Relaxed point defects in Ag25Bi3O18 (P-3)

Each is one defect in a periodic cell, named by the atoms that it adds and removes. Nearby atoms may have rearranged, and its site needn't be the most stable one. Unless it was free, the lattice is the bulk crystal's, which may come from another functional.

One Ag vacancy (Ag49Bi6O36, charge +1), loosely relaxed in r2SCAN:
91
Lattice="11.5903 0 0 5.7952 10.0375 0 0 0 12.551" pbc="T T T"
O 13.767 6.948 0.285
O 10.284 8.448 0.305
O 10.723 4.689 0.352
Ag 15.69 7.541 0.944
Ag 10.283 2.697 1.019
Ag 8.8 9.826 0.96
Bi 11.611 6.685 1.406
Ag 7.407 2.358 1.615
Ag 4.189 2.49 1.624
Ag 5.897 5.19 1.586
O 1.506 0.98 1.883
O 5.803 8.155 2.032
Ag 7.851 7.422 2.071
O 10.021 0.9 2.191
Ag 12.815 3.057 2.188
Ag 14.225 9.537 2.241
O 12.484 5.101 2.77
O 9.832 6.762 2.76
O 12.619 8.2 2.764
Ag 5.854 0.002 3.107
Ag 8.788 4.981 3.138
Ag 2.972 5.063 3.103
Bi 5.904 9.987 3.109
O 4.897 1.837 3.492
O 7.715 3.227 3.513
O 5.03 4.988 3.498
Ag 3.326 0.475 4.112
Ag 9.71 2.516 4.177
Ag 4.626 7.024 4.201
O 7.494 9.159 4.295
Ag 11.545 4.833 4.644
Ag 10.076 7.685 4.646
O 11.611 1.523 4.73
Ag 13.236 7.529 4.665
Bi 5.879 3.36 4.825
O 16.152 9.119 4.755
Ag 7.212 7.273 5.233
Ag 8.583 0.185 5.331
Ag 1.814 2.531 5.269
O 7.095 1.579 5.947
O 3.73 3.149 5.925
O 6.667 5.355 5.977
Ag 0 0.002 6.278
Ag 5.794 0 6.268
Ag 2.899 5.02 6.269
Ag 8.697 5.017 6.269
O 10.726 4.68 6.567
O 13.657 6.89 6.619
O 10.291 8.457 6.595
Ag 8.805 9.851 7.217
Ag 10.178 2.764 7.315
Ag 15.571 7.506 7.279
Bi 11.51 6.678 7.719
O 1.239 0.92 7.797
O 5.774 8.513 7.82
Ag 7.312 2.352 7.895
Ag 4.151 2.51 7.878
Ag 5.845 5.204 7.897
O 9.894 0.881 8.259
Ag 12.764 3.015 8.347
Ag 7.675 7.522 8.372
Ag 14.062 9.564 8.437
O 12.361 5.052 9.047
O 9.673 6.811 9.03
O 12.489 8.203 9.051
Ag 5.735 0 9.432
Bi 11.489 0.052 9.439
Ag 14.419 4.979 9.438
Ag 8.601 5.055 9.403
O 4.768 1.839 9.779
O 7.558 3.275 9.781
O 4.907 4.939 9.772
Ag 3.164 0.501 10.307
Ag 4.576 6.982 10.358
O 7.37 9.135 10.357
O 11.585 1.881 10.524
Ag 9.537 2.617 10.475
O 15.887 9.059 10.668
Ag 13.199 7.551 10.918
Ag 9.981 7.679 10.929
Ag 11.494 4.847 10.959
Bi 5.779 3.352 11.136
Ag 7.107 7.339 11.529
Ag 8.589 0.212 11.588
Ag 1.701 2.499 11.603
O 7.102 1.588 12.239
O 6.669 5.346 12.193
O 3.624 3.093 12.258
Ag 5.795 -0.001 12.543
Ag 2.902 5.022 12.544
Ag 8.696 5.016 12.547

One Ag vacancy (Ag49Bi6O36, charge +3), loosely relaxed in r2SCAN:
91
Lattice="11.5903 0 0 5.7952 10.0375 0 0 0 12.551" pbc="T T T"
Ag 5.77 0.003 0.046
Ag 8.712 4.972 0.008
Ag 14.476 5.067 0.016
O 10.72 4.575 0.356
O 13.64 6.949 0.361
O 10.239 8.486 0.355
Ag 8.743 9.893 0.942
Ag 10.15 2.648 1.098
Ag 15.483 7.64 1.085
Bi 11.531 6.772 1.527
O 1.196 1.016 1.579
Ag 7.294 2.325 1.612
Ag 4.258 2.499 1.602
Ag 5.865 5.227 1.582
O 5.771 8.474 1.607
Ag 12.752 3.106 2.034
Ag 7.724 7.457 2.008
O 9.809 0.85 2.278
Ag 13.853 9.643 2.414
O 12.424 5.089 2.806
O 9.69 6.818 2.803
O 12.357 8.26 2.879
Bi 0.001 0 3.138
Ag 2.901 5.023 3.129
Ag 8.694 5.016 3.131
O 5.027 1.78 3.39
O 7.696 3.217 3.467
O 4.966 4.952 3.464
Ag 3.533 0.396 3.859
O 7.576 9.189 4
Ag 4.635 6.932 4.242
Ag 9.661 2.582 4.269
O 11.613 1.563 4.672
Bi 5.856 3.268 4.741
Ag 11.525 4.81 4.688
Ag 13.126 7.542 4.668
Ag 10.09 7.712 4.659
O 16.19 9.022 4.698
Ag 1.901 2.399 5.19
Ag 7.235 7.39 5.177
Ag 8.641 0.144 5.332
O 7.143 1.551 5.915
O 3.746 3.093 5.907
O 6.669 5.461 5.914
Ag 2.909 4.975 6.249
Ag 11.611 10.034 6.221
Ag 8.678 5.063 6.256
Ag 5.866 10.031 6.285
O 10.699 4.682 6.609
O 13.691 6.869 6.578
O 10.327 8.462 6.606
Ag 10.215 2.746 7.347
Ag 15.597 7.502 7.259
Ag 8.844 9.849 7.271
Bi 11.552 6.672 7.748
Ag 5.872 5.23 7.83
O 1.311 0.967 7.931
Ag 7.353 2.348 7.857
Ag 4.207 2.505 7.864
O 5.814 8.455 7.895
Ag 12.813 3.065 8.345
Ag 7.761 7.451 8.306
O 9.934 0.903 8.412
Ag 14.126 9.552 8.465
O 12.412 5.057 9.096
O 9.741 6.802 9.07
O 12.562 8.199 9.057
Ag 5.79 0.002 9.405
Bi 11.589 0 9.416
Ag 2.899 5.022 9.405
Ag 8.692 5.016 9.406
O 7.643 3.232 9.75
O 4.975 4.984 9.724
O 4.818 1.841 9.762
Ag 3.257 0.488 10.363
O 7.45 9.135 10.416
Ag 9.623 2.588 10.521
Ag 4.571 6.973 10.481
O 11.57 1.584 10.934
O 16.071 9.07 10.898
Ag 11.516 4.808 10.992
Ag 13.174 7.538 10.957
Ag 10.03 7.688 10.963
Bi 5.833 3.366 11.071
Ag 7.169 7.291 11.477
Ag 8.539 0.19 11.555
Ag 1.787 2.537 11.567
O 7.054 1.576 12.216
O 3.694 3.173 12.243
O 6.691 5.352 12.211
Ag 11.518 0.007 12.544

One Ag vacancy (Ag49Bi6O36, charge -1), loosely relaxed in r2SCAN:
91
Lattice="11.5903 0 0 5.7952 10.0375 0 0 0 12.551" pbc="T T T"
Ag 8.692 5.02 0.001
O 10.718 4.686 0.327
O 13.766 6.941 0.326
O 10.289 8.453 0.314
Ag 10.273 2.683 0.912
Ag 15.72 7.55 0.917
Ag 8.779 9.834 0.916
Bi 11.591 6.689 1.418
Ag 7.35 2.369 1.615
Ag 4.163 2.488 1.609
Ag 5.871 5.17 1.607
O 1.502 0.981 1.848
O 5.892 8.245 1.85
O 9.979 0.821 1.874
Ag 12.776 3.068 2.117
Ag 7.853 7.476 2.123
Ag 14.132 9.532 2.117
O 12.413 5.109 2.783
O 9.803 6.773 2.773
O 12.55 8.196 2.782
Bi 0.002 0 3.014
Ag 11.593 10.031 3.146
Ag 8.698 5.026 3.152
Ag 14.481 5.017 3.15
O 4.842 1.831 3.502
O 7.589 3.278 3.51
O 4.96 4.925 3.502
Ag 3.227 0.488 4.092
Ag 9.562 2.546 4.084
Ag 4.612 6.999 4.086
O 11.499 1.703 4.382
O 15.955 9.1 4.372
O 7.327 9.264 4.366
Ag 11.501 4.852 4.674
Ag 13.246 7.545 4.671
Ag 10.036 7.691 4.664
Bi 5.797 3.348 4.854
Ag 8.616 0.203 5.296
Ag 1.665 2.486 5.288
Ag 7.116 7.357 5.29
O 7.113 1.569 5.943
O 3.602 3.092 5.932
O 6.677 5.37 5.931
Ag 5.797 -0.001 6.271
Ag 11.589 0.004 6.272
Ag 2.9 5.018 6.274
Ag 8.694 5.02 6.273
O 10.712 4.668 6.615
O 13.787 6.944 6.614
O 10.275 8.468 6.602
Ag 8.772 9.836 7.247
Ag 10.272 2.681 7.254
Ag 15.724 7.553 7.254
Bi 11.592 6.69 7.693
Ag 7.352 2.348 7.881
Ag 4.143 2.492 7.875
Ag 5.887 5.186 7.872
O 10.061 0.774 8.182
O 1.435 0.94 8.169
O 5.89 8.337 8.157
Ag 12.776 3.04 8.457
Ag 7.826 7.491 8.456
Ag 14.162 9.549 8.456
O 12.426 5.114 9.047
O 9.799 6.762 9.036
O 12.546 8.207 9.044
Ag 5.794 0.006 9.395
Ag 2.905 5.018 9.4
Ag 8.691 5.015 9.398
Bi 0.008 0.001 9.527
O 4.838 1.842 9.764
O 7.586 3.267 9.771
O 4.974 4.927 9.763
Ag 3.258 0.504 10.432
Ag 9.537 2.561 10.413
Ag 4.614 6.97 10.423
O 11.498 1.791 10.696
O 15.892 9.057 10.696
O 7.413 9.212 10.667
Ag 11.513 4.868 10.94
Ag 13.227 7.551 10.937
Ag 10.04 7.668 10.932
Bi 5.798 3.348 11.129
Ag 8.615 0.204 11.631
Ag 1.67 2.49 11.627
Ag 7.115 7.354 11.635
O 7.104 1.584 12.231
O 3.624 3.097 12.219
O 6.667 5.351 12.222
Ag 5.799 0 12.546
Ag 2.901 5.019 12.549

One Bi vacancy (Ag50Bi5O36, charge +1, atomic moments summing to 1.9 μB), relaxed in r2SCAN:
91
Lattice="11.5903 0 0 5.7952 10.0375 0 0 0 12.551" pbc="T T T"
Ag 8.704 5.102 0.019
Ag 14.465 5.093 0.006
Ag 5.879 10.005 0.01
O 10.769 4.986 0.41
O 13.494 6.899 0.435
O 10.58 8.224 0.369
Ag 9.003 9.604 0.878
O 9.638 0.976 1.035
Ag 10.289 2.941 0.956
Ag 15.484 7.583 0.969
O 1.575 0.828 1.125
O 5.863 8.284 1.12
Ag 4.146 2.426 1.491
Ag 7.368 2.457 1.55
Ag 5.769 5.306 1.57
Bi 11.599 6.676 1.716
Ag 12.835 2.651 2.116
Ag 7.541 7.604 2.189
Ag 14.309 9.789 2.29
O 12.47 4.649 2.801
O 9.489 6.936 2.836
O 12.805 8.384 2.901
Ag 5.775 0.019 3.12
Ag 2.901 5.023 3.14
Ag 8.69 5.036 3.151
O 4.528 1.674 3.382
O 7.893 3.144 3.481
O 4.923 5.388 3.474
Ag 3.056 0.249 4
Ag 9.838 2.455 4.113
Ag 4.541 7.387 4.153
Bi 5.789 3.353 4.551
Ag 11.627 4.74 4.704
Ag 9.938 7.638 4.746
Ag 13.221 7.626 4.775
O 11.541 1.756 5.14
O 7.683 9.001 5.147
O 15.838 9.219 5.137
Ag 1.908 2.478 5.313
Ag 7.092 7.037 5.3
Ag 8.395 0.425 5.397
O 6.809 1.796 5.896
O 3.889 3.155 5.851
O 6.608 5.028 5.878
Ag 11.545 0.033 6.254
Ag 5.719 0.052 6.282
Ag 8.679 4.91 6.263
Ag 2.933 4.969 6.273
O 10.747 4.866 6.593
O 13.558 6.781 6.642
O 10.471 8.33 6.641
Ag 8.846 9.747 7.232
Ag 10.268 2.813 7.3
Ag 15.464 7.488 7.33
O 1.263 0.889 7.821
Ag 4.227 2.425 7.792
Ag 7.364 2.458 7.825
Ag 5.772 5.145 7.796
Bi 11.549 6.664 7.83
O 5.687 8.516 7.799
Ag 12.881 2.99 8.307
Ag 7.619 7.407 8.262
O 9.951 1.049 8.568
Ag 14.18 9.672 8.592
O 12.433 4.944 9.115
O 9.63 6.829 9.056
O 12.648 8.261 9.1
Ag 5.806 0.021 9.417
Ag 2.911 5.008 9.425
Ag 8.682 5.018 9.41
Bi 5.805 10.033 9.411
O 4.747 1.811 9.735
O 4.981 5.08 9.734
O 7.745 3.2 9.758
O 7.461 8.987 10.245
Ag 3.232 0.376 10.28
Ag 9.79 2.648 10.541
Ag 4.509 7.042 10.548
O 11.728 1.518 11.013
Bi 5.85 3.374 11.013
Ag 11.615 4.89 11.044
Ag 10.025 7.567 10.989
Ag 13.163 7.638 11.043
O 16.13 9.159 11.006
Ag 1.936 2.569 11.49
Ag 7.136 7.236 11.528
Ag 8.573 0.33 11.645
O 6.928 1.686 12.162
O 3.84 3.284 12.17
O 6.642 5.189 12.226
Ag 11.653 9.982 12.534

One Bi vacancy (Ag50Bi5O36, charge +3), loosely relaxed in r2SCAN:
91
Lattice="11.5903 0 0 5.7952 10.0375 0 0 0 12.551" pbc="T T T"
Ag 8.815 4.983 0.008
Ag 14.451 5.114 0.03
Ag 11.53 9.936 0.01
O 10.759 4.412 0.204
O 10.06 8.561 0.245
O 13.821 7.026 0.264
Ag 15.643 7.638 0.95
Ag 8.676 9.882 0.948
Ag 10.289 2.59 1.025
Ag 7.397 2.304 1.6
Ag 4.178 2.534 1.61
Ag 5.904 5.246 1.596
O 1.275 0.994 1.736
O 5.829 8.389 1.792
Ag 7.768 7.541 2.132
O 9.932 0.883 2.244
Ag 12.739 3.039 2.189
Ag 14.209 9.495 2.355
O 9.595 6.844 2.729
O 12.436 4.945 2.824
O 12.676 8.241 2.812
Ag 8.775 5.026 3.055
Ag 14.451 5.056 3.101
Ag 11.616 9.959 3.092
Bi 5.823 10.028 3.209
O 4.915 1.781 3.433
O 7.727 3.269 3.453
O 4.926 4.989 3.452
Ag 3.313 0.514 4.09
Ag 4.599 6.959 4.244
O 7.503 9.165 4.201
Ag 9.658 2.596 4.281
Ag 11.504 4.831 4.635
Ag 13.212 7.504 4.642
Ag 10.052 7.668 4.553
O 11.579 1.561 4.743
O 16.121 9.059 4.719
Bi 5.878 3.351 4.761
Ag 7.188 7.294 5.24
Ag 8.569 0.192 5.341
Ag 1.821 2.523 5.292
O 7.07 1.615 5.937
O 3.773 3.112 5.912
O 6.655 5.331 5.938
Ag 5.785 0.006 6.227
Ag 2.935 4.993 6.25
Ag 8.687 5.01 6.231
Ag 5.8 10.011 6.305
O 10.313 8.423 6.512
O 10.717 4.713 6.573
O 13.666 6.859 6.589
Ag 8.835 9.819 7.213
Ag 15.565 7.504 7.288
Ag 10.22 2.789 7.37
Bi 11.541 6.685 7.728
O 1.3 0.944 7.86
Ag 7.335 2.368 7.893
Ag 4.204 2.486 7.881
Ag 5.872 5.193 7.889
O 5.804 8.441 7.868
O 9.927 0.887 8.309
Ag 12.835 3.053 8.304
Ag 7.746 7.466 8.334
Ag 14.085 9.573 8.454
O 12.427 5.065 9.033
O 9.724 6.782 9.051
O 12.524 8.216 9.073
Bi 11.562 0.015 9.397
Ag 8.667 5.021 9.443
Ag 5.761 0.001 9.478
Ag 2.888 4.999 9.455
O 4.798 1.844 9.801
O 7.615 3.244 9.793
O 4.967 4.949 9.784
Ag 3.21 0.485 10.394
O 7.417 9.098 10.359
Ag 9.608 2.602 10.525
Ag 4.575 6.963 10.468
O 11.591 1.65 10.785
O 16.008 9.074 10.776
Ag 11.574 4.828 10.937
Ag 13.108 7.567 10.986
Ag 9.997 7.652 10.955
Bi 5.826 3.352 11.135
Ag 7.155 7.301 11.519
Ag 8.554 0.183 11.557
Ag 1.75 2.561 11.57
O 7.032 1.483 12.247
O 6.784 5.341 12.247
O 3.638 3.217 12.257
Ag 17.305 10.036 12.542

One Bi vacancy (Ag50Bi5O36, charge -1), relaxed in r2SCAN:
91
Lattice="11.5903 0 0 5.7952 10.0375 0 0 0 12.551" pbc="T T T"
Ag 8.707 5.09 0.007
Ag 14.432 5.082 0.001
Ag 5.792 10.029 0.061
O 10.568 8.221 0.338
O 10.78 5.014 0.36
O 13.468 6.9 0.394
Ag 8.982 9.594 0.884
Ag 10.297 3.003 1.023
Ag 15.453 7.553 0.981
O 1.54 0.801 1.15
O 5.823 8.289 1.134
O 9.682 1.036 1.208
Ag 4.168 2.419 1.5
Ag 7.428 2.407 1.586
Ag 5.757 5.29 1.606
Bi 11.576 6.678 1.694
Ag 12.854 2.633 2.145
Ag 7.516 7.6 2.185
Ag 14.298 9.772 2.293
O 12.467 4.66 2.766
O 9.482 6.907 2.76
O 12.81 8.355 2.891
Ag 8.692 5.022 3.131
Ag 14.483 5.025 3.138
Ag 11.585 10.03 3.143
O 4.571 1.673 3.387
O 7.907 3.136 3.509
O 4.91 5.384 3.507
Ag 3.078 0.261 3.986
Ag 9.868 2.445 4.099
Ag 4.532 7.409 4.141
Bi 5.808 3.36 4.57
Ag 11.629 4.758 4.671
Ag 9.961 7.626 4.687
Ag 13.217 7.612 4.777
O 11.559 1.76 5.149
O 7.692 9 5.072
O 15.848 9.236 5.143
Ag 1.932 2.493 5.286
Ag 7.091 7.032 5.252
Ag 8.403 0.444 5.391
O 6.815 1.819 5.926
O 3.922 3.142 5.875
O 6.611 5.019 5.906
Ag 11.592 0.018 6.227
Ag 5.762 0.047 6.287
Ag 8.687 4.949 6.255
Ag 2.958 4.958 6.274
O 10.757 4.887 6.561
O 13.554 6.752 6.645
O 10.556 8.293 6.603
Ag 8.891 9.688 7.149
Ag 10.274 2.859 7.28
Ag 15.464 7.507 7.276
O 1.352 0.845 7.719
O 5.709 8.495 7.701
Ag 4.248 2.407 7.817
Ag 5.767 5.178 7.819
Bi 11.559 6.657 7.831
Ag 7.387 2.477 7.858
Ag 12.908 2.913 8.267
Ag 7.593 7.448 8.279
O 9.923 1.12 8.492
Ag 14.195 9.712 8.539
O 9.588 6.844 9.009
O 12.444 4.845 9.07
O 12.688 8.284 9.061
Bi 0.009 0.014 9.421
Ag 5.805 0.01 9.408
Ag 2.906 5.019 9.411
Ag 8.686 5.019 9.401
O 4.715 1.773 9.761
O 7.782 3.197 9.808
O 4.958 5.19 9.752
Ag 3.216 0.342 10.297
O 7.478 8.944 10.359
Ag 4.498 7.128 10.544
Ag 9.778 2.609 10.563
Bi 5.83 3.388 11.008
Ag 11.628 4.861 10.999
Ag 9.995 7.565 10.957
Ag 13.149 7.638 11.003
O 16.052 9.195 11.094
O 11.664 1.561 11.153
Ag 1.917 2.535 11.565
Ag 7.122 7.198 11.562
Ag 8.504 0.344 11.673
O 6.837 1.74 12.221
O 3.829 3.283 12.186
O 6.636 5.169 12.269
Ag 11.626 9.99 12.532

One Bi vacancy (Ag50Bi5O36, charge -2, atomic moments summing to 1 μB), relaxed in r2SCAN:
91
Lattice="11.5903 0 0 5.7952 10.0375 0 0 0 12.551" pbc="T T T"
O 10.837 5.154 0.247
O 10.38 8.314 0.347
O 13.523 6.9 0.36
Ag 10.467 3.143 0.826
Ag 17.078 9.771 0.806
Ag 8.775 9.678 0.895
Ag 15.529 7.383 1.077
O 6.076 7.816 1.113
O 9.893 1.209 1.209
Ag 7.435 2.416 1.482
Ag 5.891 5.23 1.513
Ag 4.021 2.347 1.589
Bi 11.637 6.761 1.632
O 1.329 0.664 1.72
Ag 14.394 9.869 2.217
Ag 7.759 7.49 2.294
Ag 12.726 2.66 2.409
O 12.468 4.845 2.707
O 12.865 8.472 2.783
Ag 2.928 5.049 3.034
O 9.687 6.887 2.964
Ag 5.726 0.002 3.151
Ag 8.772 5.017 3.163
O 7.865 3.151 3.376
O 4.971 5.285 3.405
O 4.428 1.597 3.485
Ag 9.849 2.525 3.939
Ag 2.784 0.226 4.028
Ag 4.578 7.308 4.083
Bi 5.782 3.347 4.533
Ag 11.627 4.868 4.654
Ag 13.293 7.72 4.676
Ag 10.006 7.746 4.821
O 11.632 2.099 4.896
O 15.868 9.162 5.021
Ag 8.447 0.455 5.232
Ag 1.984 2.616 5.314
O 7.252 9.122 5.255
Ag 7.005 7.078 5.449
O 6.9 1.852 5.86
O 3.947 3.237 5.896
O 6.584 5.007 5.879
Ag 3.012 5.095 6.176
Ag 5.781 0.146 6.307
Ag 8.647 4.944 6.252
Ag 17.289 9.992 6.253
O 10.701 4.904 6.563
O 13.68 6.924 6.556
O 10.477 8.476 6.713
Ag 10.322 2.801 7.012
Ag 8.833 9.714 7.301
Ag 15.614 7.419 7.381
O 10.035 0.749 7.521
Bi 11.63 6.67 7.743
O 1.208 0.662 7.781
Ag 4.241 2.459 7.825
Ag 7.385 2.486 7.824
Ag 5.817 5.108 7.862
Ag 14.141 9.663 8.126
Ag 12.827 2.79 8.317
Ag 7.711 7.407 8.517
O 5.669 7.924 8.569
O 12.481 4.886 8.913
O 9.747 6.788 9.018
O 12.74 8.282 9.031
Ag 2.92 4.949 9.335
Ag 5.898 0.011 9.443
Ag 8.721 4.987 9.365
Bi 17.227 9.955 9.613
O 4.818 1.792 9.729
O 7.67 3.21 9.79
O 4.944 5.001 9.791
Ag 3.231 0.494 10.27
Ag 9.634 2.619 10.458
O 11.613 1.946 10.585
O 7.417 9.282 10.613
Ag 4.509 7.005 10.658
Ag 11.673 4.929 10.866
Ag 10.061 7.63 10.927
Ag 13.205 7.626 10.961
Bi 5.793 3.37 11.086
Ag 7.169 7.332 11.517
O 16.051 9.073 11.508
Ag 1.741 2.491 11.631
Ag 8.525 0.267 11.656
O 6.73 5.23 12.142
O 6.944 1.612 12.169
O 3.684 3.142 12.248
Ag 14.388 5.022 12.497
Ag 8.77 5.205 12.476
Ag 11.535 10.003 12.538

One O vacancy (Ag50Bi6O35, charge +2), relaxed in r2SCAN:
91
Lattice="11.5903 0 0 5.7952 10.0375 0 0 0 12.551" pbc="T T T"
Ag 17.172 9.954 0.03
O 10.679 4.71 0.302
O 10.249 8.394 0.316
O 13.734 6.991 0.386
Ag 8.697 9.781 0.793
Ag 10.116 2.778 1.05
Ag 15.619 7.668 1.158
O 1.265 0.97 1.376
Bi 11.535 6.716 1.433
Ag 7.194 2.375 1.528
Ag 4.114 2.495 1.528
Ag 5.798 5.29 1.598
Ag 12.823 3.088 1.803
O 5.751 8.428 2.233
O 9.825 1.089 2.346
Ag 7.734 7.598 2.319
Ag 14.06 9.687 2.357
O 12.402 5.015 2.713
O 9.705 6.794 2.79
O 12.473 8.282 2.795
Ag 5.581 0.036 3.066
Ag 8.587 5.031 3.054
Ag 14.46 5.106 3.114
Bi 11.676 0.28 3.19
O 7.424 3.327 3.37
O 4.614 1.856 3.47
O 4.915 5.146 3.522
Ag 9.517 2.642 4.18
Ag 4.577 7.187 4.255
Ag 3.191 0.588 4.469
Ag 11.512 4.714 4.555
Ag 13.228 7.587 4.637
Bi 5.708 3.416 4.743
Ag 10.058 7.672 4.674
O 16.126 9.267 4.897
O 7.369 9.34 5.016
Ag 8.596 0.32 5.348
Ag 7.207 7.25 5.392
Ag 12.944 2.524 5.554
O 7.089 1.697 5.871
O 3.521 2.962 5.927
O 6.747 5.246 5.9
Ag 5.891 0.031 6.23
Ag 2.861 4.916 6.223
Ag 8.773 4.895 6.185
Ag 5.886 9.963 6.348
O 10.815 4.599 6.506
O 13.756 6.863 6.534
O 10.532 8.382 6.595
Ag 10.362 2.611 7.074
Ag 15.666 7.333 7.375
Ag 9.046 9.708 7.376
Bi 11.689 6.642 7.729
O 10.228 0.581 7.802
O 1.417 0.729 7.839
Ag 4.161 2.444 7.847
Ag 7.427 2.379 7.832
Ag 5.941 5.116 7.838
Ag 14.192 9.549 8.249
O 5.857 8.111 8.278
Ag 12.862 2.899 8.446
Ag 7.857 7.376 8.411
O 9.837 6.745 9.016
O 12.678 8.168 9.022
O 12.481 4.991 9.062
Ag 2.962 4.971 9.368
Ag 8.782 4.97 9.394
Bi 5.864 9.921 9.426
Ag 11.705 10.006 9.396
O 4.925 1.814 9.71
O 7.699 3.207 9.747
O 5.025 4.944 9.718
Ag 9.641 2.501 10.322
Ag 3.35 0.502 10.352
O 11.641 1.799 10.372
Ag 4.565 6.937 10.603
O 7.473 9.276 10.659
O 15.984 9.145 10.799
Ag 11.547 4.832 10.948
Ag 10.06 7.62 10.918
Ag 13.262 7.551 10.962
Bi 5.839 3.366 11.072
Ag 1.777 2.547 11.451
Ag 8.553 0.236 11.573
Ag 7.16 7.38 11.614
O 3.711 3.195 12.135
O 7.018 1.539 12.17
O 6.623 5.411 12.221
Ag 2.953 5.107 12.528
Ag 8.655 5.059 12.516
Ag 11.527 9.993 12.51

One O vacancy (Ag50Bi6O35, charge +4), loosely relaxed in r2SCAN:
91
Lattice="11.5903 0 0 5.7952 10.0375 0 0 0 12.551" pbc="T T T"
Ag 14.355 4.964 0.07
Ag 11.577 9.971 0.064
Ag 8.628 5.192 0.165
O 10.683 4.975 0.397
O 13.301 6.762 0.413
O 10.404 8.264 0.447
Ag 8.836 9.67 0.856
Ag 15.294 7.518 0.959
Ag 10.248 2.988 1.118
O 1.321 0.828 1.249
O 5.553 8.494 1.29
Ag 4.21 2.432 1.606
Ag 7.337 2.48 1.581
Ag 5.763 5.238 1.636
Bi 11.565 6.67 1.686
Ag 12.929 2.895 1.923
Ag 7.561 7.366 1.932
O 9.941 1.156 2.104
Ag 14.2 9.774 2.213
O 12.47 4.868 2.769
O 12.751 8.288 2.806
Bi 5.801 10.035 3.074
Ag 5.855 0.002 3.2
Ag 2.928 4.981 3.153
Ag 8.871 5.256 3.24
O 4.761 1.77 3.513
O 7.73 3.37 3.451
O 4.968 5.096 3.553
O 7.655 8.749 3.849
Ag 3.245 0.3 3.985
Ag 9.669 2.599 4.214
Ag 4.541 7.055 4.366
Ag 10.097 7.428 4.535
Ag 11.566 4.786 4.642
Ag 13.239 7.596 4.723
O 11.589 1.609 4.848
Bi 5.886 3.357 4.766
O 16.072 9.13 4.872
Ag 7.275 7.069 5.007
Ag 1.872 2.455 5.304
Ag 8.58 0.268 5.399
O 3.768 3.139 5.937
O 7.071 1.656 5.963
O 6.732 5.26 5.968
Ag 8.779 5.011 6.232
Ag 0.032 0.002 6.259
Ag 2.884 4.983 6.305
Ag 11.636 10.033 6.265
O 10.412 8.378 6.53
O 10.808 4.749 6.565
O 13.595 6.842 6.64
Ag 8.904 9.762 7.194
Ag 10.238 2.796 7.308
Ag 15.526 7.461 7.334
O 1.334 0.885 7.782
Bi 11.54 6.708 7.79
O 5.774 8.472 7.765
Ag 7.408 2.403 7.904
Ag 4.196 2.482 7.872
Ag 5.842 5.208 7.875
Ag 12.841 2.999 8.32
Ag 7.683 7.452 8.29
O 9.951 0.971 8.406
Ag 14.148 9.612 8.475
O 12.388 4.971 9.099
O 9.653 6.855 9.073
O 12.606 8.24 9.08
Bi 0.004 -0.001 9.361
Ag 5.821 0.023 9.435
Ag 8.691 5.042 9.453
Ag 14.454 5.012 9.451
O 4.795 1.827 9.774
O 7.727 3.232 9.815
O 4.935 5.077 9.775
Ag 3.254 0.414 10.312
O 7.437 9.076 10.345
Ag 9.714 2.593 10.53
Ag 4.471 7.056 10.515
O 11.622 1.539 11.006
Ag 11.52 4.876 11.012
Ag 9.999 7.613 11.012
Ag 13.049 7.555 11.015
O 16.024 9.167 10.971
Bi 5.822 3.369 11.071
Ag 1.869 2.543 11.48
Ag 7.111 7.274 11.454
Ag 8.451 0.268 11.556
O 6.929 1.63 12.235
O 3.783 3.176 12.244
O 6.608 5.353 12.292
Ag 17.3 10.036 12.463

One interstitial Ag atom (Ag51Bi6O36, charge +1), loosely relaxed in r2SCAN:
93
Lattice="11.5903 0 0 5.7952 10.0375 0 0 0 12.551" pbc="T T T"
Ag 2.927 5.016 0.012
Ag 8.692 4.977 0.004
Ag 12.2 1.379 0.134
O 10.752 4.882 0.349
O 13.611 6.866 0.304
O 10.293 8.354 0.312
Ag 15.471 7.462 1.143
Ag 8.891 9.755 1.118
Ag 10.23 2.995 1.271
Bi 11.577 6.737 1.488
Ag 7.333 2.409 1.614
Ag 4.206 2.506 1.627
Ag 5.857 5.144 1.607
O 5.72 8.185 1.948
O 1.578 0.976 2.022
O 10.043 1.062 2.136
Ag 7.754 7.374 2.233
Ag 14.231 9.746 2.221
Ag 12.883 3.069 2.394
O 12.694 8.349 2.747
O 12.5 5.12 2.826
O 9.756 6.755 2.835
Ag 5.828 0.079 3.109
Ag 2.991 5.159 3.105
Ag 8.766 4.941 3.155
Bi 5.819 9.998 3.259
O 4.789 1.857 3.529
O 7.714 3.184 3.533
O 5.033 5.109 3.536
Ag 3.309 0.436 4.206
Ag 9.685 2.547 4.324
Ag 4.581 7.05 4.399
O 7.505 9.106 4.403
Ag 11.571 4.839 4.685
Ag 10.061 7.646 4.704
Ag 13.222 7.648 4.655
Bi 5.843 3.393 4.812
O 11.586 1.578 4.936
O 16.039 9.127 4.989
Ag 1.84 2.556 5.345
Ag 7.216 7.237 5.304
Ag 8.504 0.243 5.445
O 6.98 1.642 5.942
O 3.771 3.222 5.954
O 6.658 5.314 6.016
Ag 8.702 4.977 6.242
Ag 14.481 5.08 6.236
Ag 5.738 0.024 6.271
Ag 11.569 0.006 6.367
O 10.731 4.65 6.584
O 13.611 6.935 6.591
O 10.296 8.446 6.627
Ag 8.801 9.872 7.177
Ag 10.124 2.74 7.309
Ag 15.536 7.505 7.322
Bi 11.523 6.687 7.687
O 1.267 0.947 7.757
O 5.791 8.461 7.786
Ag 7.294 2.38 7.875
Ag 4.097 2.464 7.88
Ag 5.812 5.246 7.928
Ag 12.754 3.062 8.197
Ag 7.73 7.495 8.191
O 9.806 0.89 8.256
Ag 13.998 9.591 8.453
O 12.388 5.049 8.998
O 9.671 6.808 8.981
O 12.484 8.194 9.044
Ag 8.756 4.952 9.25
Ag 14.459 5.094 9.317
Ag 11.411 9.968 9.393
Bi 11.431 0.023 9.475
O 7.713 3.217 9.745
O 4.511 1.677 9.781
O 4.911 5.1 9.823
Ag 3.05 0.23 10.368
Ag 9.647 2.635 10.555
Ag 4.406 7.073 10.551
O 7.249 8.901 10.551
O 11.673 1.869 10.69
Ag 7.152 6.621 10.828
Ag 2.133 2.827 10.906
Ag 11.547 4.908 10.942
Ag 9.968 7.574 10.932
Ag 13.11 7.563 10.944
O 15.846 9.15 10.917
Bi 5.795 3.265 11.009
Ag 8.489 0.296 11.663
O 6.939 1.646 12.241
O 3.858 3.19 12.24
O 6.635 4.964 12.226
Ag 6.387 8.618 12.517
Ag 11.52 10.009 12.526
